Relaxed structures from a DFT study of W on Rh's site at the 1/2⟨110⟩ 60° dislocation in Rh (Fm-3m)

They can include metastable forms and reference structures, such as a clean host or a free molecule. Learned potentials proposed many of the starting structures, and made any amorphous part.

The defect in the dipole's cell (Rh629W), relaxed in PBEsol with the first 423 atoms held:
630
Lattice="40.6923 0 -0.6684 1.2043 26.2167 0.6924 0 0 8.0214" pbc="T T T"
Rh 19.523 1.009 -0.283
Rh 24.29 0.858 -0.246
Rh 25.884 3.016 -0.175
Rh 21.156 3.115 -0.21
Rh 22.783 5.244 -0.15
Rh 38.204 7.618 -0.202
Rh 30.61 3.037 -0.112
Rh 35.337 3.162 -0.056
Rh 27.461 5.187 -0.125
Rh 32.133 5.243 -0.098
Rh 36.815 5.379 -0.078
Rh 24.398 7.395 -0.107
Rh 29.011 7.377 -0.102
Rh 19.806 7.525 -0.113
Rh 33.62 7.463 -0.122
Rh 25.966 9.565 -0.075
Rh 21.406 9.667 -0.066
Rh 40.088 3.338 0.003
Rh 22.964 11.813 -0.026
Rh 23.121 18.385 0.141
Rh 2.021 7.829 0.24
Rh 22.22 22.829 0.285
Rh 23.88 24.935 0.37
Rh 0.868 5.543 0.703
Rh 2.701 1.299 0.774
Rh 7.524 1.367 0.937
Rh 4.237 3.482 0.891
Rh 17.13 1.117 1.041
Rh 12.33 1.321 1.006
Rh 9.119 3.534 1.036
Rh 40.47 7.722 1.049
Rh 21.91 0.917 1.071
Rh 23.523 3.05 1.142
Rh 18.78 3.206 1.115
Rh 13.991 3.427 1.091
Rh 5.761 5.64 1.101
Rh 28.246 3.013 1.191
Rh 25.124 5.201 1.198
Rh 29.797 5.202 1.227
Rh 20.435 5.313 1.179
Rh 34.471 5.305 1.249
Rh 15.682 5.508 1.171
Rh 10.679 5.668 1.161
Rh 22.096 7.448 1.227
Rh 26.704 7.371 1.234
Rh 31.317 7.41 1.23
Rh 35.918 7.533 1.186
Rh 17.535 7.624 1.223
Rh 13.092 7.872 1.235
Rh 32.972 3.09 1.255
Rh 37.709 3.246 1.306
Rh 39.172 5.462 1.281
Rh 8.712 7.89 1.279
Rh 23.683 9.601 1.267
Rh 28.251 9.561 1.252
Rh 19.139 9.757 1.275
Rh 14.644 9.988 1.295
Rh 10.167 10.113 1.344
Rh 25.233 11.763 1.299
Rh 20.701 11.896 1.32
Rh 16.198 12.118 1.341
Rh 4.257 7.856 1.431
Rh 5.706 10.07 1.444
Rh 7.198 12.293 1.428
Rh 11.697 12.292 1.371
Rh 22.263 14.033 1.359
Rh 17.765 14.255 1.383
Rh 13.247 14.443 1.402
Rh 8.709 14.504 1.432
Rh 19.325 16.389 1.43
Rh 14.805 16.59 1.442
Rh 2.382 25.305 1.436
Rh 2.685 12.212 1.54
Rh 4.172 14.444 1.496
Rh 5.676 16.668 1.478
Rh 10.244 16.691 1.451
Rh 20.916 18.511 1.486
Rh 16.405 18.732 1.489
Rh 7.199 18.879 1.478
Rh 11.812 18.861 1.483
Rh 22.987 20.644 1.546
Rh 18.137 20.854 1.539
Rh 4.077 21.012 1.474
Rh 13.427 21.012 1.526
Rh 8.749 21.069 1.501
Rh 5.6 23.218 1.488
Rh 7.151 25.407 1.544
Rh 1.209 9.975 1.613
Rh 19.818 22.943 1.608
Rh 15.054 23.141 1.586
Rh 10.326 23.24 1.551
Rh 11.919 25.398 1.622
Rh 21.478 25.03 1.687
Rh 16.687 25.248 1.658
Rh 0.304 1.219 2.051
Rh 1.797 3.434 2.077
Rh 5.11 1.342 2.204
Rh 9.931 1.367 2.315
Rh 6.673 3.512 2.323
Rh 3.327 5.594 2.303
Rh 24.29 0.858 2.428
Rh 19.523 1.009 2.391
Rh 14.732 1.227 2.363
Rh 16.392 3.313 2.441
Rh 11.568 3.517 2.406
Rh 25.884 3.016 2.499
Rh 21.156 3.115 2.464
Rh 22.783 5.244 2.524
Rh 27.461 5.187 2.549
Rh 18.073 5.403 2.511
Rh 13.223 5.612 2.504
Rh 8.193 5.663 2.482
Rh 38.204 7.618 2.472
Rh 30.61 3.037 2.562
Rh 35.337 3.162 2.617
Rh 32.133 5.243 2.576
Rh 36.815 5.379 2.596
Rh 24.398 7.395 2.567
Rh 29.011 7.377 2.572
Rh 19.806 7.525 2.561
Rh 33.62 7.463 2.552
Rh 15.296 7.746 2.563
Rh 10.905 7.923 2.589
Rh 25.966 9.565 2.599
Rh 21.406 9.667 2.608
Rh 16.886 9.868 2.619
Rh 22.964 11.813 2.648
Rh 40.088 3.338 2.677
Rh 6.492 7.859 2.666
Rh 7.936 10.096 2.723
Rh 12.404 10.082 2.652
Rh 18.446 12.002 2.666
Rh 13.949 12.223 2.691
Rh 9.446 12.31 2.731
Rh 20.013 14.139 2.709
Rh 15.511 14.36 2.73
Rh 4.946 12.263 2.812
Rh 6.442 14.485 2.795
Rh 10.978 14.492 2.751
Rh 21.568 16.268 2.755
Rh 17.072 16.499 2.775
Rh 7.96 16.694 2.798
Rh 12.528 16.655 2.783
Rh 23.121 18.385 2.815
Rh 18.676 18.633 2.826
Rh 4.893 18.845 2.82
Rh 14.114 18.809 2.823
Rh 9.506 18.885 2.816
Rh 6.413 21.054 2.822
Rh 3.238 23.165 2.794
Rh 4.764 25.371 2.82
Rh 2.021 7.829 2.913
Rh 3.464 10.04 2.855
Rh 20.527 20.749 2.879
Rh 15.775 20.943 2.871
Rh 11.086 21.055 2.852
Rh 17.43 23.051 2.935
Rh 7.963 23.243 2.859
Rh 12.687 23.206 2.908
Rh 9.538 25.418 2.928
Rh 22.22 22.829 2.959
Rh 23.88 24.935 3.044
Rh 19.08 25.14 3.009
Rh 14.3 25.339 2.979
Rh 2.701 1.299 3.447
Rh 0.868 5.543 3.376
Rh 7.524 1.367 3.611
Rh 4.237 3.482 3.565
Rh 21.91 0.917 3.744
Rh 17.13 1.117 3.714
Rh 12.33 1.321 3.679
Rh 9.119 3.534 3.71
Rh 40.47 7.722 3.722
Rh 23.523 3.05 3.816
Rh 18.78 3.206 3.788
Rh 13.991 3.427 3.765
Rh 15.682 5.508 3.845
Rh 5.761 5.64 3.775
Rh 10.679 5.668 3.835
Rh 28.247 3.013 3.864
Rh 32.972 3.09 3.929
Rh 25.124 5.201 3.871
Rh 29.797 5.202 3.901
Rh 20.435 5.313 3.852
Rh 34.471 5.305 3.923
Rh 22.096 7.448 3.901
Rh 26.704 7.371 3.908
Rh 31.317 7.41 3.904
Rh 35.918 7.533 3.86
Rh 17.535 7.624 3.897
Rh 13.092 7.872 3.909
Rh 23.683 9.601 3.941
Rh 28.251 9.561 3.926
Rh 19.139 9.757 3.949
Rh 37.709 3.246 3.98
Rh 39.172 5.462 3.955
Rh 8.712 7.89 3.953
Rh 14.644 9.988 3.969
Rh 10.167 10.113 4.018
Rh 25.233 11.763 3.972
Rh 20.7 11.896 3.994
Rh 16.198 12.118 4.015
Rh 11.697 12.292 4.044
Rh 22.263 14.033 4.033
Rh 4.257 7.856 4.105
Rh 5.706 10.07 4.117
Rh 7.198 12.293 4.102
Rh 17.765 14.255 4.057
Rh 13.247 14.443 4.076
Rh 8.709 14.504 4.106
Rh 19.325 16.389 4.104
Rh 14.805 16.59 4.116
Rh 10.244 16.691 4.125
Rh 4.077 21.012 4.148
Rh 2.382 25.305 4.11
Rh 2.685 12.212 4.213
Rh 4.172 14.444 4.17
Rh 5.676 16.668 4.152
Rh 20.916 18.511 4.16
Rh 16.405 18.732 4.162
Rh 7.199 18.879 4.152
Rh 11.812 18.861 4.156
Rh 22.987 20.644 4.22
Rh 18.137 20.854 4.213
Rh 13.427 21.012 4.2
Rh 8.749 21.069 4.175
Rh 5.6 23.218 4.161
Rh 10.326 23.24 4.225
Rh 7.151 25.407 4.217
Rh 1.209 9.975 4.286
Rh 19.818 22.943 4.282
Rh 15.054 23.141 4.26
Rh 16.687 25.248 4.332
Rh 11.919 25.398 4.295
Rh 21.478 25.03 4.36
Rh 0.304 1.219 4.725
Rh 1.797 3.434 4.751
Rh 5.11 1.342 4.877
Rh 14.732 1.227 5.036
Rh 9.931 1.367 4.989
Rh 6.672 3.512 4.996
Rh 3.327 5.594 4.977
Rh 24.29 0.858 5.102
Rh 19.523 1.009 5.065
Rh 21.156 3.115 5.138
Rh 16.392 3.313 5.115
Rh 11.568 3.517 5.079
Rh 38.204 7.618 5.146
Rh 25.884 3.016 5.173
Rh 30.61 3.037 5.236
Rh 22.783 5.244 5.198
Rh 27.461 5.187 5.223
Rh 32.133 5.243 5.25
Rh 18.073 5.403 5.184
Rh 13.223 5.612 5.177
Rh 8.193 5.663 5.156
Rh 24.398 7.395 5.241
Rh 29.011 7.377 5.246
Rh 19.806 7.525 5.234
Rh 33.62 7.463 5.226
Rh 15.296 7.746 5.237
Rh 35.337 3.162 5.291
Rh 40.088 3.338 5.35
Rh 36.815 5.379 5.27
Rh 6.492 7.859 5.34
Rh 10.905 7.923 5.263
Rh 25.966 9.565 5.272
Rh 21.406 9.667 5.282
Rh 16.886 9.868 5.293
Rh 12.404 10.082 5.325
Rh 22.964 11.813 5.321
Rh 18.446 12.002 5.34
Rh 7.936 10.096 5.397
Rh 13.949 12.223 5.365
Rh 9.446 12.31 5.404
Rh 20.013 14.139 5.382
Rh 15.511 14.36 5.403
Rh 10.978 14.492 5.425
Rh 21.568 16.268 5.429
Rh 17.072 16.499 5.448
Rh 3.464 10.04 5.529
Rh 4.946 12.263 5.486
Rh 6.442 14.485 5.469
Rh 7.96 16.694 5.472
Rh 12.528 16.655 5.456
Rh 23.121 18.385 5.488
Rh 18.676 18.633 5.5
Rh 4.893 18.845 5.494
Rh 14.114 18.809 5.497
Rh 9.506 18.885 5.49
Rh 15.775 20.943 5.544
Rh 6.413 21.054 5.496
Rh 11.086 21.055 5.526
Rh 3.238 23.165 5.468
Rh 7.963 23.243 5.533
Rh 4.764 25.371 5.494
Rh 2.021 7.829 5.587
Rh 20.527 20.749 5.552
Rh 22.22 22.829 5.633
Rh 17.43 23.051 5.608
Rh 12.687 23.206 5.582
Rh 9.538 25.418 5.602
Rh 23.88 24.935 5.718
Rh 19.08 25.14 5.682
Rh 14.3 25.339 5.653
Rh 0.868 5.543 6.05
Rh 2.701 1.299 6.121
Rh 4.237 3.482 6.239
Rh 7.524 1.367 6.284
Rh 21.91 0.917 6.418
Rh 17.13 1.117 6.388
Rh 12.33 1.321 6.353
Rh 13.991 3.427 6.438
Rh 9.119 3.534 6.383
Rh 5.761 5.64 6.449
Rh 40.47 7.722 6.396
Rh 23.523 3.05 6.489
Rh 28.247 3.013 6.538
Rh 18.78 3.206 6.462
Rh 25.124 5.201 6.545
Rh 20.435 5.313 6.526
Rh 15.682 5.508 6.518
Rh 10.679 5.668 6.509
Rh 35.918 7.533 6.533
Rh 32.972 3.09 6.603
Rh 29.797 5.202 6.575
Rh 34.471 5.305 6.596
Rh 39.172 5.462 6.629
Rh 22.096 7.448 6.574
Rh 26.704 7.371 6.581
Rh 31.317 7.41 6.577
Rh 17.535 7.624 6.571
Rh 8.712 7.89 6.627
Rh 13.092 7.872 6.583
Rh 23.683 9.601 6.614
Rh 28.251 9.561 6.599
Rh 19.139 9.757 6.622
Rh 14.644 9.988 6.643
Rh 25.233 11.763 6.646
Rh 37.709 3.246 6.654
Rh 10.167 10.113 6.691
Rh 20.701 11.896 6.667
Rh 16.198 12.118 6.689
Rh 11.697 12.292 6.718
Rh 22.263 14.033 6.706
Rh 17.765 14.255 6.731
Rh 4.257 7.856 6.778
Rh 5.706 10.071 6.791
Rh 7.198 12.293 6.775
Rh 4.172 14.444 6.843
Rh 13.247 14.443 6.75
Rh 8.709 14.504 6.78
Rh 19.325 16.389 6.778
Rh 14.805 16.59 6.79
Rh 5.676 16.668 6.826
Rh 10.244 16.691 6.799
Rh 20.916 18.511 6.834
Rh 16.405 18.732 6.836
Rh 7.199 18.879 6.826
Rh 11.812 18.861 6.83
Rh 4.077 21.012 6.821
Rh 8.749 21.069 6.848
Rh 5.6 23.218 6.835
Rh 2.382 25.305 6.784
Rh 2.685 12.212 6.887
Rh 22.987 20.644 6.893
Rh 18.137 20.854 6.886
Rh 13.427 21.012 6.874
Rh 15.054 23.141 6.934
Rh 10.326 23.24 6.898
Rh 7.151 25.407 6.891
Rh 1.209 9.975 6.96
Rh 19.818 22.943 6.956
Rh 21.478 25.03 7.035
Rh 16.687 25.248 7.006
Rh 11.919 25.398 6.969
Rh 0.304 1.219 7.398
Rh 1.797 3.434 7.424
Rh 5.11 1.342 7.551
Rh 14.732 1.227 7.71
Rh 9.931 1.367 7.662
Rh 6.672 3.512 7.67
Rh 3.327 5.594 7.651
Rh 16.392 3.313 7.788
Rh 11.568 3.517 7.753
Rh 8.193 5.663 7.829
Rh 18.073 5.403 7.858
Rh 13.223 5.612 7.851
Rh 15.296 7.746 7.911
Rh 10.905 7.924 7.936
Rh 6.492 7.859 8.014
Rh 16.886 9.868 7.967
Rh 12.404 10.082 7.999
Rh 18.446 12.002 8.014
Rh 13.949 12.223 8.038
Rh 7.936 10.096 8.07
Rh 9.446 12.31 8.078
Rh 20.013 14.139 8.057
Rh 15.511 14.36 8.078
Rh 6.442 14.485 8.143
Rh 10.978 14.492 8.1
Rh 21.568 16.268 8.102
Rh 17.072 16.499 8.123
Rh 7.96 16.694 8.146
Rh 12.528 16.655 8.131
Rh 3.238 23.165 8.142
Rh 3.464 10.04 8.202
Rh 4.946 12.263 8.16
Rh 18.676 18.633 8.174
Rh 4.893 18.845 8.168
Rh 14.114 18.809 8.171
Rh 9.506 18.885 8.164
Rh 20.527 20.749 8.227
Rh 15.775 20.943 8.219
Rh 6.413 21.054 8.171
Rh 11.086 21.055 8.2
Rh 7.963 23.243 8.207
Rh 4.764 25.371 8.168
Rh 17.43 23.051 8.283
Rh 12.687 23.206 8.256
Rh 14.3 25.339 8.327
Rh 9.538 25.418 8.276
Rh 19.08 25.14 8.357
Rh 39.64 9.876 -0.298
Rh 29.056 0.851 -0.174
Rh 35.098 9.698 -0.167
Rh 36.58 11.944 -0.226
Rh 33.527 14.046 -0.154
Rh 33.827 0.948 -0.066
Rh 30.535 9.586 -0.1
Rh 27.501 11.75 -0.054
Rh 32.039 11.81 -0.115
Rh 30.506 16.186 -0.053
Rh 38.597 1.121 0.005
Rh 24.514 13.963 0.007
Rh 29.013 13.962 -0.046
Rh 26.044 16.14 0.038
Rh 27.497 18.364 0.106
Rh 25.526 20.587 0.217
Rh 30.431 20.618 0.27
Rh 27.088 22.721 0.34
Rh 28.682 24.89 0.435
Rh 31.966 22.78 0.466
Rh 35.318 20.7 0.635
Rh 33.505 24.955 0.591
Rh 36.828 22.928 0.7
Rh 38.301 25.13 0.696
Rh 40.087 20.876 0.78
Rh 41.566 23.092 0.761
Rh 40.326 14.304 0.945
Rh 38.71 18.636 0.911
Rh 38.847 12.04 1.034
Rh 37.274 16.368 1.014
Rh 26.671 0.839 1.119
Rh 37.374 9.778 1.112
Rh 35.794 14.117 1.103
Rh 31.445 0.885 1.223
Rh 32.818 9.634 1.209
Rh 34.31 11.874 1.173
Rh 31.258 13.975 1.247
Rh 32.752 16.232 1.21
W 34.207 18.444 1.156
Rh 36.209 1.032 1.308
Rh 29.769 11.77 1.259
Rh 26.765 13.944 1.323
Rh 28.275 16.159 1.335
Rh 23.807 16.173 1.401
Rh 29.717 18.396 1.397
Rh 1.115 16.554 1.549
Rh 25.306 18.33 1.465
Rh 2.593 18.791 1.498
Rh 28.012 20.592 1.572
Rh 24.641 22.739 1.645
Rh 32.847 20.636 1.708
Rh 29.535 22.746 1.724
Rh 26.277 24.889 1.734
Rh 31.095 24.918 1.834
Rh 34.401 22.814 1.953
Rh 35.899 25.032 1.991
Rh 37.734 20.794 2.091
Rh 39.196 23.008 2.071
Rh 40.692 25.222 2.068
Rh 40.992 18.721 2.195
Rh 41.112 12.135 2.289
Rh 39.533 16.473 2.277
Rh 36.44 18.526 2.324
Rh 39.64 9.876 2.375
Rh 36.581 11.944 2.442
Rh 38.057 14.209 2.359
Rh 35.006 16.288 2.442
Rh 29.056 0.852 2.5
Rh 35.098 9.697 2.505
Rh 33.53 14.05 2.517
Rh 33.827 0.949 2.608
Rh 30.535 9.585 2.574
Rh 27.502 11.75 2.62
Rh 32.039 11.809 2.56
Rh 29.013 13.962 2.63
Rh 30.505 16.183 2.617
Rh 31.95 18.392 2.644
Rh 38.599 1.123 2.679
Rh 24.514 13.963 2.681
Rh 26.044 16.14 2.711
Rh 3.394 16.62 2.844
Rh 27.496 18.363 2.776
Rh 1.74 20.951 2.799
Rh 1.902 14.383 2.885
Rh 25.526 20.587 2.891
Rh 30.443 20.61 2.945
Rh 27.087 22.722 3.013
Rh 31.958 22.787 3.149
Rh 28.682 24.89 3.109
Rh 35.337 20.716 3.328
Rh 33.505 24.956 3.264
Rh 36.811 22.914 3.37
Rh 41.567 23.093 3.435
Rh 38.3 25.129 3.37
Rh 40.088 20.877 3.454
Rh 40.327 14.303 3.618
Rh 38.722 18.632 3.595
Rh 38.847 12.039 3.707
Rh 37.265 16.371 3.694
Rh 26.671 0.839 3.793
Rh 37.373 9.781 3.787
Rh 34.308 11.867 3.846
Rh 35.798 14.09 3.791
Rh 34.201 18.42 3.795
Rh 31.445 0.886 3.896
Rh 32.817 9.633 3.883
Rh 29.769 11.77 3.933
Rh 31.269 13.992 3.918
Rh 32.748 16.215 3.887
Rh 36.209 1.032 3.982
Rh 26.765 13.944 3.998
Rh 28.273 16.159 4.009
Rh 23.807 16.173 4.074
Rh 25.307 18.329 4.14
Rh 29.699 18.404 4.086
Rh 1.116 16.554 4.223
Rh 2.593 18.791 4.173
Rh 28.002 20.593 4.245
Rh 24.64 22.739 4.318
Rh 32.869 20.66 4.39
Rh 29.528 22.744 4.396
Rh 26.277 24.889 4.408
Rh 31.092 24.916 4.508
Rh 34.402 22.818 4.626
Rh 39.192 23.006 4.744
Rh 35.902 25.033 4.665
Rh 40.69 25.221 4.741
Rh 37.724 20.785 4.764
Rh 39.536 16.467 4.949
Rh 40.994 18.721 4.871
Rh 39.641 9.875 5.049
Rh 41.112 12.135 4.963
Rh 38.064 14.207 5.031
Rh 36.438 18.522 5.024
Rh 36.582 11.94 5.119
Rh 35.007 16.276 5.127
Rh 29.057 0.848 5.173
Rh 30.535 9.586 5.247
Rh 35.097 9.695 5.179
Rh 32.038 11.81 5.234
Rh 33.53 14.044 5.195
Rh 33.827 0.949 5.282
Rh 27.502 11.751 5.293
Rh 29.015 13.963 5.302
Rh 30.507 16.191 5.291
Rh 31.96 18.406 5.301
Rh 38.598 1.123 5.352
Rh 24.513 13.963 5.355
Rh 26.043 16.139 5.385
Rh 3.395 16.619 5.518
Rh 27.495 18.365 5.455
Rh 1.741 20.952 5.472
Rh 1.902 14.383 5.559
Rh 25.52 20.587 5.566
Rh 30.441 20.613 5.619
Rh 27.085 22.721 5.687
Rh 31.961 22.777 5.813
Rh 28.68 24.89 5.783
Rh 33.504 24.957 5.937
Rh 35.327 20.71 5.99
Rh 36.811 22.912 6.047
Rh 38.299 25.128 6.043
Rh 40.089 20.877 6.129
Rh 41.566 23.092 6.109
Rh 38.723 18.635 6.246
Rh 40.327 14.303 6.294
Rh 38.848 12.04 6.383
Rh 35.8 14.096 6.442
Rh 37.266 16.37 6.361
Rh 26.671 0.839 6.466
Rh 37.373 9.781 6.458
Rh 34.309 11.867 6.521
Rh 34.183 18.427 6.527
Rh 31.445 0.886 6.571
Rh 32.817 9.633 6.557
Rh 29.769 11.771 6.606
Rh 31.267 13.996 6.596
Rh 32.749 16.219 6.554
Rh 36.21 1.032 6.655
Rh 26.765 13.943 6.671
Rh 23.807 16.173 6.748
Rh 28.273 16.157 6.682
Rh 29.707 18.397 6.735
Rh 25.306 18.329 6.811
Rh 2.591 18.791 6.844
Rh 1.116 16.553 6.898
Rh 28.008 20.594 6.92
Rh 24.64 22.739 6.993
Rh 32.868 20.669 7.062
Rh 29.531 22.746 7.07
Rh 26.277 24.889 7.082
Rh 31.093 24.918 7.181
Rh 34.405 22.823 7.304
Rh 35.9 25.032 7.338
Rh 37.725 20.786 7.439
Rh 39.194 23.008 7.417
Rh 40.693 25.222 7.414
Rh 40.993 18.721 7.546
Rh 41.112 12.135 7.637
Rh 39.532 16.473 7.623
Rh 38.058 14.208 7.706
Rh 36.448 18.519 7.689
Rh 34.997 16.3 7.816
Rh 31.96 18.414 7.995
Rh 1.741 20.951 8.147
Rh 1.903 14.383 8.233
Rh 3.394 16.62 8.192
